Relaxed surfaces of Fe2B7 (Pbam)

Miller indices refer to the conventional cell with roughly a = 10.6 Å, b = 16.9 Å, c = 2.9 Å. A slab's termination, or an adsorbate's site, needn't be the most stable one. Unless it was free, the lattice is the bulk crystal's, which may come from another functional.

A (010) slab (56 B and 16 Fe atoms, net moment 0.7 μB), relaxed in RPBE with the first 45 atoms held:
72
Lattice="2.8942 0 0 0 10.6733 0 0 0 31.1073" pbc="T T F"
B 1.447 5.91 10.135
B 1.447 4.01 10.287
B 0 6.818 10.643
B 0 3.12 10.954
B 1.447 0.477 11.316
B 1.447 9.521 11.262
B 0 8.407 11.488
B 0 1.539 11.631
Fe 0 5 11.664
Fe 0 10.337 12.647
B 0 6.876 12.679
B 0 3.071 12.823
B 1.447 4.184 13.049
B 1.447 5.814 12.994
B 0 8.457 13.357
B 0 1.482 13.668
B 1.447 9.346 14.024
B 1.447 0.573 14.175
Fe 1.447 7.247 14.348
Fe 1.447 2.838 14.449
B 1.447 5.065 14.699
B 0 4.273 15.487
B 0 5.952 15.502
B 1.447 10.271 15.605
B 1.447 8.605 15.806
Fe 0 1.169 15.859
B 0 7.598 16.06
B 0 3.075 16.786
B 1.447 2.069 17.04
Fe 0 9.504 16.987
B 1.447 0.403 17.241
B 0 4.721 17.344
B 0 6.4 17.359
B 1.447 5.608 18.147
Fe 1.447 7.836 18.397
Fe 1.447 3.426 18.498
B 1.447 10.1 18.671
B 1.447 1.327 18.822
B 0 9.192 19.178
B 0 2.216 19.489
B 1.447 6.489 19.797
B 1.447 4.859 19.852
B 0 7.603 20.023
Fe 0 0.336 20.199
B 0 3.797 20.167
B 1.447 5.702 7.141
Fe 0 4.18 7.337
B 1.447 7.634 7.566
B 0 8.452 7.757
B 0 2.2 8.298
Fe 0 6.447 8.298
B 1.447 3.188 8.415
B 1.447 4.883 8.704
B 0 9.696 8.827
B 0 0.655 8.853
B 1.447 10.448 9.616
Fe 1.447 8.11 9.859
Fe 1.447 1.955 10.032
Fe 0 5.68 21.156
B 0 9.091 21.252
B 0 2.298 21.351
B 1.447 10.186 21.52
B 1.447 1.173 21.557
B 0 7.514 22.049
B 0 3.9 22.211
B 1.447 6.564 22.608
B 1.447 4.884 22.659
Fe 1.447 8.774 22.905
Fe 1.447 2.579 22.961
B 1.447 0.317 23.199
B 0 10.149 23.744
B 0 1.156 23.768

A (010) slab (56 B and 16 Fe atoms, net moment 0.6 μB), relaxed in RPBE with the first 57 atoms held:
72
Lattice="2.8942 0 0 0 10.6733 0 0 0 31.1073" pbc="T T F"
B 0 1.156 6.09
B 0 10.149 6.113
B 1.447 0.317 6.659
Fe 1.447 2.579 6.897
Fe 1.447 8.774 6.953
B 1.447 4.884 7.198
B 1.447 6.564 7.25
B 0 3.9 7.647
B 0 7.514 7.809
B 1.447 1.173 8.301
B 1.447 10.186 8.338
B 0 2.298 8.507
B 0 9.091 8.605
Fe 0 5.68 8.702
Fe 0 0.336 9.658
B 0 3.797 9.691
B 0 7.603 9.834
B 1.447 4.859 10.006
B 1.447 6.489 10.06
B 0 2.216 10.368
B 0 9.192 10.679
B 1.447 1.327 11.035
B 1.447 10.1 11.187
Fe 1.447 3.426 11.359
Fe 1.447 7.836 11.46
B 1.447 5.608 11.71
B 0 4.721 12.513
B 0 6.4 12.498
B 1.447 0.403 12.617
B 1.447 2.069 12.817
Fe 0 9.504 12.87
B 0 3.075 13.071
B 0 7.598 13.797
Fe 0 1.169 13.998
B 1.447 8.605 14.052
B 1.447 10.271 14.252
B 0 4.273 14.371
B 0 5.952 14.355
B 1.447 5.065 15.159
Fe 1.447 2.838 15.409
Fe 1.447 7.247 15.51
B 1.447 0.573 15.682
B 1.447 9.346 15.833
B 0 1.482 16.189
B 0 8.457 16.5
B 1.447 4.184 16.809
B 1.447 5.814 16.863
B 0 3.071 17.035
B 0 6.876 17.178
Fe 0 10.337 17.211
B 0 1.539 18.226
Fe 0 5 18.193
B 0 8.407 18.369
B 1.447 0.477 18.541
B 1.447 9.521 18.595
B 0 3.12 18.904
B 0 6.818 19.215
B 1.447 4.028 19.553
B 1.447 5.864 19.7
Fe 1.447 1.96 19.826
Fe 1.447 8.102 19.994
B 1.447 10.448 20.241
B 0 0.652 21
B 0 9.695 21.028
B 1.447 4.875 21.154
B 1.447 3.178 21.458
B 0 2.196 21.56
Fe 0 6.441 21.558
B 0 8.448 22.092
B 1.447 7.631 22.285
Fe 0 4.177 22.517
B 1.447 5.703 22.713

A (010) slab with H added as an adsorbate (112 B, 32 Fe and 1 H atoms, net moment 0.6 μB), relaxed in RPBE with the first 116 atoms held:
145
Lattice="5.7884 0 0 0 10.6733 0 0 0 31.1073" pbc="T T F"
B 1.447 5.702 5.891
B 4.341 5.702 5.891
Fe 0 4.18 6.087
Fe 2.894 4.18 6.087
B 1.447 7.634 6.316
B 4.341 7.634 6.316
B 0 8.452 6.507
B 2.894 8.452 6.507
B 0 2.2 7.048
B 2.894 2.2 7.048
Fe 0 6.447 7.048
Fe 2.894 6.447 7.048
B 1.447 3.188 7.165
B 4.341 3.188 7.165
B 1.447 4.883 7.454
B 4.341 4.883 7.454
B 0 0.655 7.603
B 2.894 0.655 7.603
B 0 9.696 7.577
B 2.894 9.696 7.577
B 1.447 10.448 8.366
B 4.341 10.448 8.366
Fe 1.447 8.11 8.609
Fe 4.341 8.11 8.609
Fe 1.447 1.955 8.782
Fe 4.341 1.955 8.782
B 1.447 5.91 8.885
B 4.341 5.91 8.885
B 1.447 4.01 9.037
B 4.341 4.01 9.037
B 0 6.818 9.393
B 2.894 6.818 9.393
B 0 3.12 9.704
B 2.894 3.12 9.704
B 1.447 9.521 10.012
B 4.341 9.521 10.012
B 1.447 0.477 10.066
B 4.341 0.477 10.066
B 0 8.407 10.238
B 2.894 8.407 10.238
B 0 1.539 10.381
B 2.894 1.539 10.381
Fe 0 5 10.414
Fe 2.894 5 10.414
B 0 6.876 11.429
B 2.894 6.876 11.429
Fe 0 10.337 11.397
Fe 2.894 10.337 11.397
B 0 3.071 11.573
B 2.894 3.071 11.573
B 1.447 5.814 11.744
B 4.341 5.814 11.744
B 1.447 4.184 11.799
B 4.341 4.184 11.799
B 0 8.457 12.107
B 2.894 8.457 12.107
B 0 1.482 12.418
B 2.894 1.482 12.418
B 1.447 9.346 12.774
B 4.341 9.346 12.774
B 1.447 0.573 12.925
B 4.341 0.573 12.925
Fe 1.447 7.247 13.098
Fe 4.341 7.247 13.098
Fe 1.447 2.838 13.199
Fe 4.341 2.838 13.199
B 1.447 5.065 13.449
B 4.341 5.065 13.449
B 0 4.273 14.237
B 2.894 4.273 14.237
B 0 5.952 14.252
B 2.894 5.952 14.252
B 1.447 10.271 14.355
B 4.341 10.271 14.355
Fe 0 1.169 14.609
Fe 2.894 1.169 14.609
B 1.447 8.605 14.556
B 4.341 8.605 14.556
B 0 7.598 14.81
B 2.894 7.598 14.81
B 0 3.075 15.536
B 2.894 3.075 15.536
Fe 0 9.504 15.737
Fe 2.894 9.504 15.737
B 1.447 2.069 15.79
B 4.341 2.069 15.79
B 1.447 0.403 15.991
B 4.341 0.403 15.991
B 0 4.721 16.094
B 2.894 4.721 16.094
B 0 6.4 16.109
B 2.894 6.4 16.109
B 1.447 5.608 16.897
B 4.341 5.608 16.897
Fe 1.447 7.836 17.147
Fe 4.341 7.836 17.147
Fe 1.447 3.426 17.248
Fe 4.341 3.426 17.248
B 1.447 10.1 17.421
B 4.341 10.1 17.421
B 1.447 1.327 17.572
B 4.341 1.327 17.572
B 0 9.192 17.928
B 2.894 9.192 17.928
B 0 2.216 18.239
B 2.894 2.216 18.239
B 1.447 6.489 18.547
B 4.341 6.489 18.547
B 1.447 4.859 18.602
B 4.341 4.859 18.602
B 0 7.603 18.773
B 2.894 7.603 18.773
Fe 0 0.336 18.949
Fe 2.894 0.336 18.949
B 0 3.797 18.917
B 2.894 3.797 18.917
Fe 0 5.681 19.903
Fe 2.894 5.681 19.902
B 0 9.09 19.993
B 2.894 9.102 20.011
B 0 2.307 20.102
B 2.894 2.296 20.092
B 1.439 1.184 20.31
B 4.349 1.183 20.31
B 1.439 10.197 20.282
B 4.35 10.197 20.282
B 0 7.51 20.785
B 2.894 7.517 20.786
B 2.894 3.907 20.947
B 0 3.904 20.985
B 1.443 4.889 21.41
B 4.345 4.889 21.41
B 1.448 6.567 21.357
B 4.34 6.567 21.357
Fe 1.435 8.763 21.643
Fe 4.354 8.763 21.643
Fe 1.48 2.592 21.697
Fe 4.309 2.593 21.697
B 1.444 0.326 21.96
B 4.344 0.326 21.96
B 2.894 1.155 22.5
B 0 10.093 22.461
B 2.894 10.144 22.474
B 0 1.095 22.735
H 0 1.282 23.928

A (010) slab with H added as an adsorbate (112 B, 32 Fe and 1 H atoms, net moment 0.5 μB), relaxed in RPBE with the first 116 atoms held:
145
Lattice="5.7884 0 0 0 10.6733 0 0 0 31.1073" pbc="T T F"
B 1.447 5.702 5.891
B 4.341 5.702 5.891
Fe 0 4.18 6.087
Fe 2.894 4.18 6.087
B 1.447 7.634 6.316
B 4.341 7.634 6.316
B 0 8.452 6.507
B 2.894 8.452 6.507
B 0 2.2 7.048
B 2.894 2.2 7.048
Fe 0 6.447 7.048
Fe 2.894 6.447 7.048
B 1.447 3.188 7.165
B 4.341 3.188 7.165
B 1.447 4.883 7.454
B 4.341 4.883 7.454
B 0 0.655 7.603
B 2.894 0.655 7.603
B 0 9.696 7.577
B 2.894 9.696 7.577
B 1.447 10.448 8.366
B 4.341 10.448 8.366
Fe 1.447 8.11 8.609
Fe 4.341 8.11 8.609
Fe 1.447 1.955 8.782
Fe 4.341 1.955 8.782
B 1.447 5.91 8.885
B 4.341 5.91 8.885
B 1.447 4.01 9.037
B 4.341 4.01 9.037
B 0 6.818 9.393
B 2.894 6.818 9.393
B 0 3.12 9.704
B 2.894 3.12 9.704
B 1.447 9.521 10.012
B 4.341 9.521 10.012
B 1.447 0.477 10.066
B 4.341 0.477 10.066
B 0 8.407 10.238
B 2.894 8.407 10.238
B 0 1.539 10.381
B 2.894 1.539 10.381
Fe 0 5 10.414
Fe 2.894 5 10.414
B 0 6.876 11.429
B 2.894 6.876 11.429
Fe 0 10.337 11.397
Fe 2.894 10.337 11.397
B 0 3.071 11.573
B 2.894 3.071 11.573
B 1.447 5.814 11.744
B 4.341 5.814 11.744
B 1.447 4.184 11.799
B 4.341 4.184 11.799
B 0 8.457 12.107
B 2.894 8.457 12.107
B 0 1.482 12.418
B 2.894 1.482 12.418
B 1.447 9.346 12.774
B 4.341 9.346 12.774
B 1.447 0.573 12.925
B 4.341 0.573 12.925
Fe 1.447 7.247 13.098
Fe 4.341 7.247 13.098
Fe 1.447 2.838 13.199
Fe 4.341 2.838 13.199
B 1.447 5.065 13.449
B 4.341 5.065 13.449
B 0 4.273 14.237
B 2.894 4.273 14.237
B 0 5.952 14.252
B 2.894 5.952 14.252
B 1.447 10.271 14.355
B 4.341 10.271 14.355
Fe 0 1.169 14.609
Fe 2.894 1.169 14.609
B 1.447 8.605 14.556
B 4.341 8.605 14.556
B 0 7.598 14.81
B 2.894 7.598 14.81
B 0 3.075 15.536
B 2.894 3.075 15.536
Fe 0 9.504 15.737
Fe 2.894 9.504 15.737
B 1.447 2.069 15.79
B 4.341 2.069 15.79
B 1.447 0.403 15.991
B 4.341 0.403 15.991
B 0 4.721 16.094
B 2.894 4.721 16.094
B 0 6.4 16.109
B 2.894 6.4 16.109
B 1.447 5.608 16.897
B 4.341 5.608 16.897
Fe 1.447 7.836 17.147
Fe 4.341 7.836 17.147
Fe 1.447 3.426 17.248
Fe 4.341 3.426 17.248
B 1.447 10.1 17.421
B 4.341 10.1 17.421
B 1.447 1.327 17.572
B 4.341 1.327 17.572
B 0 9.192 17.928
B 2.894 9.192 17.928
B 0 2.216 18.239
B 2.894 2.216 18.239
B 1.447 6.489 18.547
B 4.341 6.489 18.547
B 1.447 4.859 18.602
B 4.341 4.859 18.602
B 0 7.603 18.773
B 2.894 7.603 18.773
Fe 0 0.336 18.949
Fe 2.894 0.336 18.949
B 0 3.797 18.917
B 2.894 3.797 18.917
Fe 0 5.68 19.906
Fe 2.894 5.678 19.906
B 0 9.084 20.001
B 2.894 9.093 20.002
B 0 2.302 20.101
B 2.894 2.294 20.1
B 1.444 1.176 20.301
B 4.344 1.176 20.301
B 1.443 10.184 20.267
B 4.346 10.184 20.267
B 0 7.513 20.817
B 2.894 7.512 20.796
B 0 3.899 20.976
B 2.894 3.899 20.961
B 1.446 4.886 21.414
B 4.342 4.885 21.414
B 1.445 6.561 21.362
B 4.343 6.561 21.363
Fe 1.461 2.578 21.714
Fe 4.326 2.579 21.714
Fe 1.466 8.77 21.656
Fe 4.322 8.77 21.656
B 1.44 0.317 21.902
B 4.347 0.317 21.902
B 2.894 1.154 22.506
B 2.894 10.153 22.485
B 5.788 1.123 22.631
B 5.788 10.183 22.605
H 5.787 0.308 23.751

A (010) slab with CO added as an adsorbate (112 B, 1 C, 32 Fe and 1 O atoms, net moment 0.1 μB), relaxed in RPBE with the first 114 atoms held:
146
Lattice="5.7884 0 0 0 10.6733 0 0 0 31.1073" pbc="T T F"
B 0 1.156 6.09
B 2.894 1.156 6.09
B 0 10.149 6.113
B 2.894 10.149 6.113
B 1.447 0.317 6.659
B 4.341 0.317 6.659
Fe 1.447 2.579 6.897
Fe 4.341 2.579 6.897
Fe 1.447 8.774 6.953
Fe 4.341 8.774 6.953
B 1.447 4.884 7.198
B 4.341 4.884 7.198
B 1.447 6.564 7.25
B 4.341 6.564 7.25
B 0 3.9 7.647
B 2.894 3.9 7.647
B 0 7.514 7.809
B 2.894 7.514 7.809
B 1.447 1.173 8.301
B 4.341 1.173 8.301
B 1.447 10.186 8.338
B 4.341 10.186 8.338
B 0 2.298 8.507
B 2.894 2.298 8.507
B 0 9.091 8.605
B 2.894 9.091 8.605
Fe 0 5.68 8.702
Fe 2.894 5.68 8.702
Fe 0 0.336 9.658
Fe 2.894 0.336 9.658
B 0 3.797 9.691
B 2.894 3.797 9.691
B 0 7.603 9.834
B 2.894 7.603 9.834
B 1.447 4.859 10.006
B 4.341 4.859 10.006
B 1.447 6.489 10.06
B 4.341 6.489 10.06
B 0 2.216 10.368
B 2.894 2.216 10.368
B 0 9.192 10.679
B 2.894 9.192 10.679
B 1.447 1.327 11.035
B 4.341 1.327 11.035
B 1.447 10.1 11.187
B 4.341 10.1 11.187
Fe 1.447 3.426 11.359
Fe 4.341 3.426 11.359
Fe 1.447 7.836 11.46
Fe 4.341 7.836 11.46
B 1.447 5.608 11.71
B 4.341 5.608 11.71
B 0 4.721 12.513
B 2.894 4.721 12.513
B 0 6.4 12.498
B 2.894 6.4 12.498
B 1.447 0.403 12.617
B 4.341 0.403 12.617
B 1.447 2.069 12.817
B 4.341 2.069 12.817
Fe 0 9.504 12.87
Fe 2.894 9.504 12.87
B 0 3.075 13.071
B 2.894 3.075 13.071
B 0 7.598 13.797
B 2.894 7.598 13.797
Fe 0 1.169 13.998
Fe 2.894 1.169 13.998
B 1.447 8.605 14.052
B 4.341 8.605 14.052
B 1.447 10.271 14.252
B 4.341 10.271 14.252
B 0 4.273 14.371
B 2.894 4.273 14.371
B 0 5.952 14.355
B 2.894 5.952 14.355
B 1.447 5.065 15.159
B 4.341 5.065 15.159
Fe 1.447 2.838 15.409
Fe 4.341 2.838 15.409
Fe 1.447 7.247 15.51
Fe 4.341 7.247 15.51
B 1.447 0.573 15.682
B 4.341 0.573 15.682
B 1.447 9.346 15.833
B 4.341 9.346 15.833
B 0 1.482 16.189
B 2.894 1.482 16.189
B 0 8.457 16.5
B 2.894 8.457 16.5
B 1.447 4.184 16.809
B 4.341 4.184 16.809
B 1.447 5.814 16.863
B 4.341 5.814 16.863
B 0 3.071 17.035
B 2.894 3.071 17.035
B 0 6.876 17.178
B 2.894 6.876 17.178
Fe 0 10.337 17.211
Fe 2.894 10.337 17.211
B 0 1.539 18.226
B 2.894 1.539 18.226
Fe 0 5 18.193
Fe 2.894 5 18.193
B 0 8.407 18.369
B 2.894 8.407 18.369
B 1.447 0.477 18.541
B 4.341 0.477 18.541
B 1.447 9.521 18.595
B 4.341 9.521 18.595
B 0 3.12 18.904
B 2.894 3.12 18.904
B 0 6.818 19.215
B 2.894 6.818 19.215
B 1.447 4.023 19.571
B 4.342 4.023 19.572
B 1.456 5.875 19.699
B 4.332 5.874 19.699
Fe 1.436 1.953 19.826
Fe 4.353 1.953 19.827
Fe 1.428 8.111 20.002
Fe 4.36 8.109 19.999
B 1.449 10.447 20.24
B 4.339 10.446 20.24
B 5.787 0.641 21.005
B 2.895 0.659 21.014
B 0 9.684 21.016
B 2.894 9.702 21.043
B 1.451 4.888 21.157
B 4.335 4.887 21.156
B 1.443 3.208 21.415
B 4.344 3.209 21.416
B 0 2.191 21.528
Fe 2.893 6.454 21.462
B 2.894 2.205 21.553
Fe 5.787 6.426 21.667
B 0 8.433 22.074
B 2.893 8.459 22.117
B 1.463 7.63 22.303
B 4.323 7.633 22.294
Fe 5.787 4.125 22.556
Fe 2.893 4.184 22.621
B 1.52 5.729 22.698
B 4.267 5.727 22.695
C 2.889 3.522 24.289
O 2.886 3.112 25.373

A (010) slab (112 B and 32 Fe atoms, net moment 1.1 μB), relaxed in RPBE with the first 114 atoms held:
144
Lattice="5.7884 0 0 0 10.6733 0 0 0 31.1073" pbc="T T F"
B 0 1.156 6.09
B 2.894 1.156 6.09
B 0 10.149 6.113
B 2.894 10.149 6.113
B 1.447 0.317 6.659
B 4.341 0.317 6.659
Fe 1.447 2.579 6.897
Fe 4.341 2.579 6.897
Fe 1.447 8.774 6.953
Fe 4.341 8.774 6.953
B 1.447 4.884 7.198
B 4.341 4.884 7.198
B 1.447 6.564 7.25
B 4.341 6.564 7.25
B 0 3.9 7.647
B 2.894 3.9 7.647
B 0 7.514 7.809
B 2.894 7.514 7.809
B 1.447 1.173 8.301
B 4.341 1.173 8.301
B 1.447 10.186 8.338
B 4.341 10.186 8.338
B 0 2.298 8.507
B 2.894 2.298 8.507
B 0 9.091 8.605
B 2.894 9.091 8.605
Fe 0 5.68 8.702
Fe 2.894 5.68 8.702
Fe 0 0.336 9.658
Fe 2.894 0.336 9.658
B 0 3.797 9.691
B 2.894 3.797 9.691
B 0 7.603 9.834
B 2.894 7.603 9.834
B 1.447 4.859 10.006
B 4.341 4.859 10.006
B 1.447 6.489 10.06
B 4.341 6.489 10.06
B 0 2.216 10.368
B 2.894 2.216 10.368
B 0 9.192 10.679
B 2.894 9.192 10.679
B 1.447 1.327 11.035
B 4.341 1.327 11.035
B 1.447 10.1 11.187
B 4.341 10.1 11.187
Fe 1.447 3.426 11.359
Fe 4.341 3.426 11.359
Fe 1.447 7.836 11.46
Fe 4.341 7.836 11.46
B 1.447 5.608 11.71
B 4.341 5.608 11.71
B 0 4.721 12.513
B 2.894 4.721 12.513
B 0 6.4 12.498
B 2.894 6.4 12.498
B 1.447 0.403 12.617
B 4.341 0.403 12.617
B 1.447 2.069 12.817
B 4.341 2.069 12.817
Fe 0 9.504 12.87
Fe 2.894 9.504 12.87
B 0 3.075 13.071
B 2.894 3.075 13.071
B 0 7.598 13.797
B 2.894 7.598 13.797
Fe 0 1.169 13.998
Fe 2.894 1.169 13.998
B 1.447 8.605 14.052
B 4.341 8.605 14.052
B 1.447 10.271 14.252
B 4.341 10.271 14.252
B 0 4.273 14.371
B 2.894 4.273 14.371
B 0 5.952 14.355
B 2.894 5.952 14.355
B 1.447 5.065 15.159
B 4.341 5.065 15.159
Fe 1.447 2.838 15.409
Fe 4.341 2.838 15.409
Fe 1.447 7.247 15.51
Fe 4.341 7.247 15.51
B 1.447 0.573 15.682
B 4.341 0.573 15.682
B 1.447 9.346 15.833
B 4.341 9.346 15.833
B 0 1.482 16.189
B 2.894 1.482 16.189
B 0 8.457 16.5
B 2.894 8.457 16.5
B 1.447 4.184 16.809
B 4.341 4.184 16.809
B 1.447 5.814 16.863
B 4.341 5.814 16.863
B 0 3.071 17.035
B 2.894 3.071 17.035
B 0 6.876 17.178
B 2.894 6.876 17.178
Fe 0 10.337 17.211
Fe 2.894 10.337 17.211
B 0 1.539 18.226
B 2.894 1.539 18.226
Fe 0 5 18.193
Fe 2.894 5 18.193
B 0 8.407 18.369
B 2.894 8.407 18.369
B 1.447 0.477 18.541
B 4.341 0.477 18.541
B 1.447 9.521 18.595
B 4.341 9.521 18.595
B 0 3.12 18.904
B 2.894 3.12 18.904
B 0 6.818 19.215
B 2.894 6.818 19.215
B 1.447 4.028 19.553
B 4.341 4.028 19.553
B 1.446 5.864 19.7
B 4.342 5.864 19.701
Fe 1.446 1.96 19.825
Fe 4.343 1.96 19.825
Fe 1.449 8.102 19.993
Fe 4.34 8.103 19.994
B 1.447 10.448 20.241
B 4.342 10.449 20.241
B 0 0.654 21
B 2.894 0.652 20.999
B 0 9.697 21.031
B 2.894 9.696 21.028
B 1.445 4.875 21.155
B 4.343 4.875 21.155
B 1.449 3.178 21.459
B 4.339 3.178 21.459
Fe 0 6.442 21.548
B 0 2.198 21.561
B 2.894 2.194 21.559
Fe 2.895 6.439 21.571
B 0 8.448 22.096
B 2.895 8.446 22.088
B 1.446 7.631 22.284
B 4.344 7.63 22.287
Fe 0 4.178 22.513
Fe 2.894 4.172 22.521
B 1.438 5.702 22.712
B 4.351 5.7 22.713

A (010) slab with H added as an adsorbate (112 B, 32 Fe and 1 H atoms, net moment 2.2 μB), relaxed in r2SCAN with the first 116 atoms held:
145
Lattice="5.7334 0 0 0 10.5785 0 0 0 31.0241" pbc="T T F"
B 1.433 10.156 5.885
B 4.3 10.156 5.885
Fe 0 1.12 6.007
Fe 2.867 1.12 6.007
B 1.433 8.377 6.201
B 4.3 8.377 6.201
B 0 7.521 6.484
B 2.867 7.521 6.484
B 0 3.116 7.065
B 2.867 3.116 7.065
B 1.433 2.109 7.165
B 4.3 2.109 7.165
Fe 0 9.472 7.204
Fe 2.867 9.472 7.204
B 1.433 0.429 7.445
B 4.3 0.429 7.445
B 0 4.653 7.578
B 2.867 4.653 7.578
B 0 6.288 7.567
B 2.867 6.288 7.567
B 1.433 5.527 8.353
B 4.3 5.527 8.353
Fe 1.433 7.77 8.57
Fe 4.3 7.77 8.57
Fe 1.433 3.368 8.755
Fe 4.3 3.368 8.755
B 1.433 10.014 8.865
B 4.3 10.014 8.865
B 1.433 1.312 9.015
B 4.3 1.312 9.015
B 0 9.116 9.382
B 2.867 9.116 9.382
B 0 2.198 9.675
B 2.867 2.198 9.675
B 1.433 4.818 10.042
B 4.3 4.818 10.042
B 1.433 6.434 9.995
B 4.3 6.434 9.995
B 0 7.537 10.226
B 2.867 7.537 10.226
Fe 0 0.337 10.395
Fe 2.867 0.337 10.395
B 0 3.762 10.359
B 2.867 3.762 10.359
Fe 0 5.626 11.36
Fe 2.867 5.626 11.36
B 0 9.051 11.396
B 2.867 9.051 11.396
B 0 2.247 11.529
B 2.867 2.247 11.529
B 1.433 10.108 11.712
B 4.3 10.108 11.712
B 1.433 1.145 11.76
B 4.3 1.145 11.76
B 0 7.487 12.08
B 2.867 7.487 12.08
B 0 3.827 12.372
B 2.867 3.827 12.372
B 1.433 6.601 12.74
B 4.3 6.601 12.74
B 1.433 4.725 12.89
B 4.3 4.725 12.89
Fe 1.433 8.691 13.06
Fe 4.3 8.691 13.06
Fe 1.433 2.471 13.158
Fe 4.3 2.471 13.158
B 1.433 0.268 13.411
B 4.3 0.268 13.411
B 0 1.062 14.191
B 2.867 1.062 14.191
B 0 9.972 14.212
B 2.867 9.972 14.212
B 1.433 5.686 14.312
B 4.3 5.686 14.312
B 1.433 7.341 14.5
B 4.3 7.341 14.5
Fe 0 4.126 14.558
Fe 2.867 4.126 14.558
B 0 8.34 14.746
B 2.867 8.34 14.746
B 0 2.238 15.502
B 2.867 2.238 15.502
B 1.433 3.237 15.747
B 4.3 3.237 15.747
Fe 0 6.453 15.689
Fe 2.867 6.453 15.689
B 1.433 4.892 15.935
B 4.3 4.892 15.935
B 0 0.607 16.035
B 2.867 0.607 16.035
B 0 9.516 16.056
B 2.867 9.516 16.056
B 1.433 10.31 16.836
B 4.3 10.31 16.836
Fe 1.433 8.107 17.089
Fe 4.3 8.107 17.089
Fe 1.433 1.887 17.187
Fe 4.3 1.887 17.187
B 1.433 5.854 17.357
B 4.3 5.854 17.357
B 1.433 3.978 17.507
B 4.3 3.978 17.507
B 0 6.752 17.875
B 2.867 6.752 17.875
B 0 3.091 18.167
B 2.867 3.091 18.167
B 1.433 0.471 18.535
B 4.3 0.471 18.535
B 1.433 9.434 18.487
B 4.3 9.434 18.487
B 0 8.331 18.718
B 2.867 8.331 18.718
B 0 1.528 18.851
B 2.867 1.528 18.851
Fe 0 4.952 18.887
Fe 2.867 4.952 18.887
Fe 0 10.239 19.824
Fe 2.867 10.24 19.822
B 0 6.859 19.912
B 2.867 6.852 19.92
B 0 3.006 20.012
B 2.867 3.013 20.009
B 1.429 4.118 20.236
B 4.304 4.118 20.236
B 1.426 5.764 20.208
B 4.308 5.764 20.208
B 0 8.429 20.72
B 2.867 8.426 20.72
B 0 1.425 20.891
B 2.867 1.424 20.868
B 1.432 0.443 21.328
B 4.301 0.443 21.328
B 1.434 9.373 21.277
B 4.299 9.373 21.277
Fe 1.446 2.732 21.621
Fe 4.287 2.732 21.621
Fe 1.434 7.179 21.573
Fe 4.3 7.179 21.573
B 1.434 4.963 21.887
B 4.299 4.963 21.887
B 2.867 4.14 22.442
B 2.867 5.805 22.426
B 0 5.852 22.367
B 0 4.18 22.647
H 0 4.086 23.847
